Relaxed point defects in TeSe2 (C2)

Each is one defect in a periodic cell, named by the atoms that it adds and removes. Nearby atoms may have rearranged, and its site needn't be the most stable one. Unless it was free, the lattice is the bulk crystal's, which may come from another functional.

One interstitial Se atom (Se33Te16, charge +3, atomic moments summing to 0.7 μB), loosely relaxed in r2SCAN+rVV10:
49
Lattice="7.6003 8.5141 0.023 -7.6003 8.5141 -0.023 7.3608 0 10.7109" pbc="T T T"
Te 0 0.126 0.021
Te -3.786 6.472 0.027
Te -3.901 10.547 0.032
Te 3.751 6.746 0.112
Te -0.003 8.53 0.05
Se 3.019 8.916 1.743
Se -0.997 11.316 1.742
Se -0.866 2.723 1.819
Se 2.928 4.992 1.801
Se 6.655 6.896 1.781
Se 2.789 13.341 1.814
Se -0.882 6.885 1.851
Se -4.763 8.917 1.866
Se 0.964 2.668 3.437
Se 0.727 11.181 3.431
Se 4.619 4.831 3.535
Se 8.325 6.85 3.512
Se 4.765 8.921 3.524
Se -2.974 8.954 3.54
Se 0.912 6.902 3.574
Se 4.458 13.267 3.557
Te 0.28 4.438 5.158
Te 3.636 10.539 5.246
Te 3.738 2.191 5.268
Te 7.37 4.328 5.294
Te 7.366 8.497 5.345
Te -0.027 8.702 5.306
Te 3.727 6.465 5.394
Te 3.384 14.808 5.357
Se 2.068 13.138 6.885
Se 6.482 2.668 7.146
Se 2.77 9.002 7.145
Se 2.821 4.831 7.221
Se 6.498 6.915 7.203
Se -0.863 7.193 7.217
Se 10.363 9.158 7.154
Se 7.01 11.113 7.194
Se 5.47 12.972 7.153
Se 8.209 2.589 8.869
Se 0.828 7.031 8.926
Se 8.282 6.956 8.918
Se 4.491 9.011 8.912
Se 12.071 9.137 8.854
Se 3.884 12.969 8.857
Se 4.536 4.776 8.96
Se 8.683 11.208 9.139
Te 7.39 4.315 10.686
Te 11.207 10.827 10.667
Te 7.418 12.895 10.692
